Relaxed surfaces of ZnGaSnSb3 (Imm2)

Miller indices refer to the conventional cell with roughly a = 4.5 Å, b = 4.5 Å, c = 18.8 Å. A slab's termination, or an adsorbate's site, needn't be the most stable one. Unless it was free, the lattice is the bulk crystal's, which may come from another functional.

A (010) slab with Sb6Zn2 beyond the crystal's formula (4 Ga, 18 Sb, 4 Sn and 6 Zn atoms), relaxed in r2SCAN+rVV10:
32
Lattice="4.4094 0 0 0 18.604 0 0 0 25.3557" pbc="T T F"
Sb 0 6.107 6.861
Sb 2.205 4.245 7.006
Sb 2.205 17.169 7.11
Zn 0 18.258 7.846
Sb 0 13.735 9.064
Sb 0 7.694 9.223
Ga 2.205 3.053 9.357
Sn 2.205 15.512 9.375
Sb 0 1.595 9.577
Zn 2.205 8.953 9.76
Ga 0 12.365 11.318
Sb 2.205 10.868 11.469
Sn 0 6.162 11.599
Sb 2.205 17.259 11.612
Zn 0 0.077 11.714
Sb 2.205 4.394 11.676
Zn 2.205 9.379 13.641
Sb 0 7.957 13.743
Sb 0 13.696 13.679
Sn 2.205 15.464 13.756
Sb 0 1.566 13.887
Ga 2.205 3.063 14.038
Zn 0 18.255 15.596
Sb 2.205 10.897 15.779
Sn 0 6.21 15.98
Ga 0 12.355 15.999
Sb 2.205 16.996 16.132
Sb 2.205 4.433 16.292
Zn 2.205 8.956 17.51
Sb 0 7.867 18.245
Sb 0 13.547 18.349
Sb 2.205 15.409 18.495

A (010) slab with Ga2Sb4Sn2 beyond the crystal's formula (6 Ga, 16 Sb, 6 Sn and 4 Zn atoms), relaxed in r2SCAN+rVV10:
32
Lattice="4.4094 0 0 0 18.604 0 0 0 25.3557" pbc="T T F"
Sb 2.205 4.137 6.918
Sn 0 5.919 6.97
Sb 2.205 17.044 7.013
Ga 0 18.291 7.834
Sb 0 13.694 9.063
Sb 0 7.756 9.187
Ga 2.205 3.129 9.374
Sn 2.205 15.448 9.385
Sb 0 1.646 9.541
Zn 2.205 8.988 9.794
Ga 0 12.378 11.356
Sb 2.205 10.887 11.532
Sb 2.205 17.274 11.545
Sn 0 6.261 11.59
Zn 0 0.08 11.677
Sb 2.205 4.492 11.673
Zn 2.205 9.382 13.678
Sb 0 13.794 13.682
Sb 0 1.585 13.823
Sb 0 7.972 13.811
Sn 2.205 15.563 13.765
Ga 2.205 3.076 13.999
Zn 0 18.29 15.562
Sb 2.205 10.948 15.815
Sn 0 6.146 15.971
Ga 0 12.431 15.982
Sb 2.205 17.058 16.169
Sb 2.205 4.392 16.293
Ga 2.205 8.989 17.521
Sb 0 7.742 18.343
Sb 0 13.439 18.438
Sn 2.205 15.221 18.386

A (010) slab with Ga2Sb4Zn2 beyond the crystal's formula (6 Ga, 16 Sb, 4 Sn and 6 Zn atoms), relaxed in r2SCAN+rVV10:
32
Lattice="4.4094 0 0 0 18.604 0 0 0 25.3557" pbc="T T F"
Sb 2.205 4.414 6.982
Sb 2.205 17.107 7.106
Ga 0 5.648 7.742
Zn 0 18.212 7.81
Sb 0 13.717 9.133
Ga 2.205 3.009 9.239
Sb 0 7.847 9.181
Sn 2.205 15.495 9.4
Sb 0 1.549 9.529
Zn 2.205 9.042 9.827
Ga 0 12.438 11.437
Sb 2.205 4.442 11.548
Sn 0 6.232 11.532
Sb 2.205 10.943 11.548
Sb 2.205 17.266 11.619
Zn 0 0.083 11.693
Sb 0 7.964 13.737
Zn 2.205 9.385 13.662
Sb 0 1.641 13.808
Sb 0 13.744 13.807
Sn 2.205 15.534 13.824
Ga 2.205 3.136 13.919
Zn 0 18.344 15.528
Sb 2.205 10.851 15.827
Sn 0 6.193 15.956
Ga 0 12.311 16.116
Sb 2.205 4.415 16.222
Sb 2.205 17.149 16.175
Zn 2.205 8.91 17.545
Ga 2.205 14.95 17.613
Sb 0 7.805 18.25
Sb 0 13.716 18.374

A (010) slab with Sb4Zn4 beyond the crystal's formula (4 Ga, 16 Sb, 4 Sn and 8 Zn atoms), relaxed in r2SCAN+rVV10:
32
Lattice="4.4094 0 0 0 18.604 0 0 0 25.3557" pbc="T T F"
Sb 2.205 4.473 7.044
Sb 2.205 17.163 7.141
Zn 0 5.6 7.745
Zn 0 18.238 7.846
Sb 0 13.722 9.12
Ga 2.205 3.049 9.214
Sb 0 7.807 9.158
Sn 2.205 15.5 9.405
Sb 0 1.568 9.581
Zn 2.205 8.996 9.847
Ga 0 12.44 11.425
Sn 0 6.229 11.499
Sb 2.205 10.934 11.55
Sb 2.205 4.435 11.564
Sb 2.205 17.25 11.636
Zn 0 0.057 11.709
Zn 2.205 9.359 13.646
Sb 0 7.948 13.719
Sb 0 1.632 13.806
Sb 0 13.737 13.792
Ga 2.205 3.138 13.93
Sn 2.205 15.531 13.857
Zn 0 18.298 15.508
Sb 2.205 10.87 15.775
Sn 0 6.198 15.951
Ga 0 12.351 16.141
Sb 2.205 4.42 16.236
Sb 2.205 17.109 16.197
Zn 2.205 8.936 17.51
Zn 2.205 14.902 17.611
Sb 0 7.861 18.215
Sb 0 13.775 18.312

A (010) slab with Sb4Sn2Zn2 beyond the crystal's formula (4 Ga, 16 Sb, 6 Sn and 6 Zn atoms), relaxed in r2SCAN+rVV10:
32
Lattice="4.4094 0 0 0 18.604 0 0 0 25.3557" pbc="T T F"
Sb 2.205 4.171 6.918
Sb 2.205 17.031 7.013
Sn 0 5.903 7.15
Zn 0 18.193 7.759
Sb 0 13.66 9.099
Sb 0 7.843 9.236
Sn 2.205 15.446 9.315
Sb 0 1.581 9.426
Ga 2.205 3.06 9.37
Zn 2.205 9.071 9.834
Ga 0 12.403 11.413
Sb 2.205 17.271 11.499
Zn 0 0.087 11.595
Sb 2.205 4.507 11.619
Sn 0 6.282 11.615
Sb 2.205 10.91 11.621
Sb 0 1.608 13.734
Sb 0 13.809 13.737
Sn 2.205 15.584 13.74
Zn 2.205 9.389 13.761
Ga 2.205 3.101 13.943
Sb 0 7.969 13.857
Zn 0 18.373 15.522
Sb 2.205 10.883 15.93
Sn 0 6.144 16.041
Ga 0 12.362 15.986
Sb 2.205 17.145 16.12
Sb 2.205 4.358 16.257
Zn 2.205 8.891 17.596
Sn 2.205 15.205 18.205
Sb 0 7.729 18.343
Sb 0 13.473 18.437

A (010) slab with Sb6Sn4Zn4 beyond the crystal's formula (8 Ga, 30 Sb, 12 Sn and 12 Zn atoms), relaxed in r2SCAN+rVV10:
62
Lattice="8.8189 0 0 0 18.604 0 0 0 25.3557" pbc="T T F"
Sn 4.442 6.226 6.719
Sb 6.627 16.688 6.807
Sb 2.318 4.226 6.885
Sb 6.487 4.157 6.974
Sn 8.799 5.577 7.499
Zn 5.077 18.365 7.902
Zn 8.156 18.385 7.903
Sb 0.101 13.766 9.116
Sb 4.326 13.763 9.068
Sb 4.417 7.672 9.208
Sb 8.802 7.851 9.157
Ga 2.203 3.052 9.259
Sn 2.218 15.68 9.268
Ga 6.626 3.024 9.39
Sn 6.618 15.4 9.376
Sb 0.029 1.555 9.572
Sb 4.388 1.551 9.56
Zn 2.272 8.983 9.741
Zn 6.533 9.027 9.77
Ga 4.362 12.408 11.336
Ga 0.045 12.41 11.385
Sn 0 6.224 11.54
Sb 2.204 10.872 11.465
Sb 6.615 10.958 11.453
Sb 2.19 4.422 11.592
Sn 4.403 6.198 11.604
Sb 2.219 17.282 11.624
Sb 6.618 17.252 11.555
Zn 0.009 0.078 11.742
Sb 6.624 4.441 11.658
Zn 4.419 0.112 11.777
Zn 2.196 9.38 13.613
Zn 6.604 9.414 13.579
Sb 8.804 7.98 13.732
Sb 4.4 13.743 13.697
Sb 4.406 7.95 13.801
Sb 0.014 13.724 13.764
Sn 2.205 15.526 13.815
Sn 6.621 15.5 13.751
Sb 0.001 1.569 13.89
Sb 4.409 1.656 13.903
Ga 2.159 3.108 13.971
Ga 6.661 3.106 14.019
Zn 4.49 18.329 15.586
Zn 8.751 18.285 15.615
Sb 2.176 10.857 15.784
Sb 6.635 10.853 15.795
Sn 4.406 6.098 15.98
Ga 4.397 12.326 15.966
Sn 8.806 6.378 16.088
Ga 0.002 12.354 16.097
Sb 6.606 16.974 16.148
Sb 2.104 4.464 16.24
Sb 2.221 17.153 16.199
Sb 6.698 4.461 16.288
Zn 2.867 9.083 17.453
Zn 5.946 9.063 17.454
Sn 2.225 14.879 17.857
Sb 4.537 13.459 18.381
Sb 4.397 7.386 18.548
Sb 8.706 13.528 18.471
Sn 6.581 15.528 18.636

A (010) slab with Sb6Sn4Zn2 beyond the crystal's formula (3 Ga, 15 Sb, 7 Sn and 5 Zn atoms), relaxed in r2SCAN+rVV10:
30
Lattice="4.4094 0 0 0 18.604 0 0 0 27.5708" pbc="T T F"
Sn 0 5.162 7.71
Sb 2.205 3.748 9.042
Sb 0 13.657 9.041
Sb 0 7.718 9.154
Sn 2.205 15.423 9.162
Zn 2.205 8.961 9.833
Ga 0 12.492 11.435
Sb 2.205 17.205 11.392
Sb 2.205 10.993 11.479
Sb 2.205 4.751 11.657
Sn 0 6.542 11.68
Zn 0 18.432 11.949
Sb 0 1.654 13.785
Ga 2.205 3.111 13.785
Sb 0 8.362 13.785
Zn 2.205 9.773 13.785
Sb 0 13.864 13.785
Sn 2.205 15.649 13.785
Zn 0 18.432 15.622
Sb 2.205 4.751 15.914
Sn 0 6.542 15.891
Sb 2.205 10.993 16.092
Ga 0 12.492 16.136
Sb 2.205 17.205 16.178
Zn 2.205 8.961 17.738
Sb 0 7.718 18.417
Sn 2.205 15.423 18.409
Sb 2.205 3.748 18.529
Sb 0 13.657 18.53
Sn 0 5.162 19.861

A (010) slab with Ga2Sb8Sn2 beyond the crystal's formula (5 Ga, 17 Sb, 5 Sn and 3 Zn atoms), relaxed in r2SCAN+rVV10:
30
Lattice="4.4094 0 0 0 18.604 0 0 0 23.1405" pbc="T T F"
Sb 2.205 4.236 6.912
Sb 2.205 10.551 6.862
Sb 2.205 17.011 6.865
Sb 0 0.305 6.96
Sn 0 6.009 7.184
Ga 0 11.762 7.543
Ga 2.205 3.069 9.285
Sb 0 7.901 9.28
Zn 2.205 9.357 9.28
Sb 0 13.742 9.341
Sn 2.205 15.521 9.292
Sb 0 1.539 9.518
Sb 2.205 4.48 11.57
Sn 0 6.268 11.57
Sb 2.205 10.718 11.57
Ga 0 12.204 11.57
Sb 2.205 17.153 11.57
Zn 0 18.514 11.57
Sb 0 1.539 13.623
Sb 0 13.742 13.8
Sn 2.205 15.521 13.849
Ga 2.205 3.069 13.855
Sb 0 7.901 13.86
Zn 2.205 9.357 13.861
Ga 0 11.762 15.597
Sn 0 6.009 15.956
Sb 0 0.305 16.181
Sb 2.205 4.236 16.229
Sb 2.205 10.551 16.278
Sb 2.205 17.011 16.276

A (010) slab with Ga2Sb8Zn2 beyond the crystal's formula (5 Ga, 17 Sb, 3 Sn and 5 Zn atoms), relaxed in r2SCAN+rVV10:
30
Lattice="4.4094 0 0 0 18.604 0 0 0 23.1405" pbc="T T F"
Sb 2.205 10.562 6.861
Sb 2.205 17.092 6.95
Sb 2.205 4.409 7.001
Sb 0 6.279 6.972
Ga 0 11.782 7.573
Zn 0 18.218 7.76
Ga 2.205 3.075 9.293
Sb 0 7.884 9.303
Zn 2.205 9.393 9.268
Sn 2.205 15.546 9.256
Sb 0 13.749 9.376
Sb 0 1.597 9.469
Zn 0 0.006 11.57
Sb 2.205 4.476 11.57
Sn 0 6.244 11.57
Sb 2.205 10.705 11.57
Ga 0 12.211 11.57
Sb 2.205 17.185 11.57
Sb 0 1.597 13.672
Ga 2.205 3.075 13.848
Sb 0 7.884 13.838
Sb 0 13.749 13.764
Zn 2.205 9.393 13.872
Sn 2.205 15.546 13.885
Zn 0 18.218 15.381
Ga 0 11.782 15.567
Sb 2.205 4.409 16.14
Sb 0 6.279 16.168
Sb 2.205 17.092 16.191
Sb 2.205 10.562 16.28

A (010) slab (5 Ga, 15 Sb, 5 Sn and 5 Zn atoms), relaxed in r2SCAN+rVV10:
30
Lattice="4.4094 0 0 0 18.604 0 0 0 23.1405" pbc="T T F"
Sb 2.205 16.966 6.837
Sb 2.205 10.652 6.852
Sb 2.205 4.327 6.958
Sn 0 5.955 7.522
Ga 0 11.878 7.565
Zn 0 18.166 7.618
Sb 0 1.509 9.35
Ga 2.205 2.985 9.335
Sb 0 8.046 9.34
Zn 2.205 9.513 9.265
Sn 2.205 15.605 9.25
Sb 0 13.815 9.385
Zn 0 0.088 11.57
Sb 2.205 4.491 11.57
Sn 0 6.278 11.57
Sb 2.205 10.799 11.57
Ga 0 12.293 11.57
Sb 2.205 17.239 11.57
Sb 0 1.509 13.791
Ga 2.205 2.985 13.806
Sb 0 8.046 13.801
Sb 0 13.815 13.755
Zn 2.205 9.513 13.875
Sn 2.205 15.605 13.89
Zn 0 18.166 15.522
Sn 0 5.955 15.618
Ga 0 11.878 15.576
Sb 2.205 4.327 16.183
Sb 2.205 10.652 16.289
Sb 2.205 16.966 16.303

A (010) slab with Ga4Sb6Zn2 beyond the crystal's formula (7 Ga, 15 Sb, 3 Sn and 5 Zn atoms), relaxed in r2SCAN+rVV10:
30
Lattice="4.4094 0 0 0 18.604 0 0 0 23.1405" pbc="T T F"
Sb 2.205 10.619 6.862
Sb 2.205 17.127 6.942
Sb 2.205 4.499 7.027
Ga 0 11.842 7.567
Zn 0 18.243 7.722
Ga 0 5.759 7.813
Ga 2.205 3.066 9.256
Sb 0 7.937 9.271
Zn 2.205 9.457 9.28
Sn 2.205 15.586 9.257
Sb 0 13.798 9.371
Sb 0 1.576 9.467
Zn 0 0.019 11.57
Sb 2.205 4.478 11.57
Sn 0 6.301 11.57
Sb 2.205 10.779 11.57
Ga 0 12.271 11.57
Sb 2.205 17.214 11.57
Sb 0 1.576 13.674
Sb 0 13.798 13.769
Ga 2.205 3.066 13.885
Sb 0 7.937 13.869
Zn 2.205 9.457 13.86
Sn 2.205 15.586 13.884
Ga 0 5.759 15.327
Zn 0 18.243 15.419
Ga 0 11.842 15.574
Sb 2.205 4.499 16.114
Sb 2.205 17.127 16.198
Sb 2.205 10.619 16.278
